Relaxed surfaces of CaMg2P2 (P-3m1)

Miller indices refer to the conventional cell with roughly a = 4.2 Å, c = 6.9 Å. A slab's termination, or an adsorbate's site, needn't be the most stable one. Unless it was free, the lattice is the bulk crystal's, which may come from another functional.

A (01-11) slab (5 Ca, 10 Mg and 10 P atoms), relaxed in r2SCAN:
25
Lattice="4.2315 0 0 -2.1157 7.8545 0 0 0 29.9395" pbc="T T F"
Mg 2.116 4.468 7.755
P 0 5.737 8.188
Ca 0 0.055 8.555
P 2.116 2.123 8.712
Mg 0 3.329 9.5
Mg 0 6.152 10.736
P 2.116 7.423 11.458
Ca 2.116 1.715 11.722
P 0 3.837 12.011
Mg 2.116 5.089 12.716
Mg 0 0.034 13.989
P 2.116 1.284 14.704
Ca 0 3.419 14.97
P 2.116 5.554 15.236
Mg 0 6.805 15.951
Mg 2.116 1.75 17.223
P 0 3.002 17.928
Ca 2.116 5.124 18.218
P 0 7.271 18.481
Mg 0 0.686 19.203
Mg 0 3.51 20.44
P 2.116 4.716 21.228
Ca 0 6.784 21.384
P 0 1.102 21.752
Mg 2.116 2.371 22.185

A (0001) slab (2 Ca, 4 Mg and 4 P atoms), relaxed in r2SCAN:
10
Lattice="4.2315 0 0 -2.1157 3.6646 0 0 0 27.0412" pbc="T T F"
Mg 0 2.443 7.645
P 2.116 1.222 8.24
Ca 0 0 10.055
P 0 2.443 11.811
Mg 2.116 1.222 12.583
Mg 0 2.443 14.458
P 2.116 1.222 15.231
Ca 0 0 16.986
P 0 2.443 18.801
Mg 2.116 1.222 19.396

A (01-12) slab (12 Ca, 24 Mg and 24 P atoms), relaxed in r2SCAN:
60
Lattice="8.4629 0 0 0 10.0985 0 0 0 30.1461" pbc="T T F"
Ca 0 9.625 7.704
Mg 0 6.376 7.9
Mg 4.231 6.714 7.93
P 2.034 7.83 7.911
P 6.429 7.83 7.911
P 0 4.601 9.649
P 4.231 4.741 9.572
Mg 2.088 6.089 9.937
Mg 6.375 6.089 9.937
Ca 2.182 2.712 10.136
Ca 6.281 2.712 10.136
Mg 2.222 9.196 10.108
Mg 6.241 9.196 10.108
P 0 0.549 10.33
P 4.231 0.601 10.503
P 2.121 7.434 12.12
P 6.342 7.434 12.12
Mg 0 8.827 12.317
Mg 4.231 8.872 12.411
Ca 4.231 5.347 12.539
Ca 0 5.327 12.576
Mg 0 1.793 12.666
Mg 4.231 1.799 12.754
P 2.107 3.217 13.003
P 6.356 3.217 13.003
P 0 10.076 14.576
P 4.231 10.083 14.667
Mg 2.104 1.392 14.909
Mg 6.359 1.392 14.909
Ca 2.108 7.979 15.073
Ca 6.355 7.979 15.073
Mg 2.104 4.467 15.237
Mg 6.359 4.467 15.237
P 4.231 5.874 15.479
P 0 5.882 15.57
P 2.107 2.642 17.143
P 6.356 2.642 17.143
Mg 4.231 4.06 17.392
Mg 0 4.066 17.48
Ca 0 0.532 17.57
Ca 4.231 0.512 17.607
Mg 4.231 7.086 17.735
Mg 0 7.131 17.829
P 2.121 8.523 18.026
P 6.342 8.523 18.026
P 4.231 5.258 19.643
P 0 5.31 19.816
Ca 2.182 3.147 20.01
Ca 6.281 3.147 20.01
Mg 2.222 6.762 20.038
Mg 6.241 6.762 20.038
Mg 2.088 9.868 20.209
Mg 6.375 9.868 20.209
P 0 1.258 20.497
P 4.231 1.118 20.574
P 2.034 8.128 22.236
P 6.429 8.128 22.236
Mg 4.231 9.244 22.216
Mg 0 9.581 22.246
Ca 0 6.332 22.442
